Relaxed crystal structures

Mg2MnH7 (P42), relaxed in r2SCAN:
{"group": "P4_2", "cell": {"a": 4.715, "c": 6.553}, "sites": [["Mg", "2a", 0, 0, -0.0278], ["Mg", "2b", 0.5, 0.5, 1.005], ["Mn", "2c", 0, 0.5, 0.2403], ["H", "2c", 0, 0.5, 0.9995], ["H", "4d", 0.1243, 0.6225, 0.438], ["H", "4d", 0.2108, 0.7448, 0.178], ["H", "4d", 0.7442, 0.7246, 0.249]]}

Mg3Fe2H14 (P-4), no spin, relaxed in r2SCAN:
{"group": "P-4", "cell": {"a": 4.744, "c": 6.374}, "sites": [["Mg", "1a", 0, 0, 0], ["Mg", "1c", 0.5, 0.5, 0], ["Mg", "1d", 0.5, 0.5, 0.5], ["Fe", "2g", 0, 0.5, 0.2412], ["H", "2g", 0, 0.5, 0.4751], ["H", "4h", 0.1232, 0.6354, 0.0487], ["H", "4h", 0.1397, 0.7564, 0.3335], ["H", "4h", 0.7308, 0.688, 0.2534]]}

MgV2H6 (I4/mmm), relaxed in r2SCAN:
{"group": "I4/mmm", "cell": {"a": 3.161, "c": 12.779}, "sites": [["Mg", "2a", 0, 0, 0], ["V", "4e", 0, 0, 0.3268], ["H", "8g", 0, 0.5, 0.0946], ["H", "4d", 0, 0.5, 0.25]]}

MgV2H6 (I4/mmm), relaxed in HSE06:
{"group": "I4/mmm", "cell": {"a": 3.171, "c": 12.794}, "sites": [["Mg", "2a", 0, 0, 0], ["V", "4e", 0, 0, 0.3276], ["H", "8g", 0, 0.5, 0.0943], ["H", "4d", 0, 0.5, 0.25]]}
